Relaxed point defects in NiSi (Pnma)

Each is one defect in a periodic cell, named by the atoms that it adds and removes. Nearby atoms may have rearranged, and its site needn't be the most stable one. Unless it was free, the lattice is the bulk crystal's, which may come from another functional.

One interstitial H atom (HNi16Si16), relaxed in r2SCAN with the lattice free:
33
Lattice="5.0721 0 5.5445 5.0925 0 -5.5635 -5.0823 6.7951 0.0095" pbc="T T T"
Ni 5.084 0.841 -4.533
Ni 2.547 4.241 -3.859
Si 4.142 2.549 -3.292
Si -0.966 5.94 -3.194
Si 5.962 0.839 -2.328
Si 0.879 4.246 -2.318
Ni 2.463 2.536 -1.768
Ni 2.481 5.94 -1.754
Ni -2.633 5.94 -1.736
Ni -0.074 2.536 -1.082
Ni 5.008 2.549 -1.092
Ni -0.072 5.94 -1.058
Si 3.429 0.868 -0.518
Si 8.472 0.867 -0.533
Si -1.653 4.217 -0.509
Si 3.389 4.218 -0.524
Si 1.594 2.539 0.447
Si 6.677 2.546 0.438
Si -3.343 5.94 0.425
Si 1.614 5.94 0.448
H 4.95 5.94 0.57
Ni 5.091 0.843 1.014
Ni 0.008 4.242 1.023
Ni 5.074 4.244 1.021
Ni 2.537 0.844 1.695
Ni 7.63 0.843 1.684
Ni 2.548 4.242 1.693
Si 4.131 2.536 2.262
Si -0.944 5.94 2.27
Si 5.948 0.852 3.204
Si 0.865 4.234 3.214
Ni 2.452 2.549 3.786
Ni -0.064 5.94 4.47
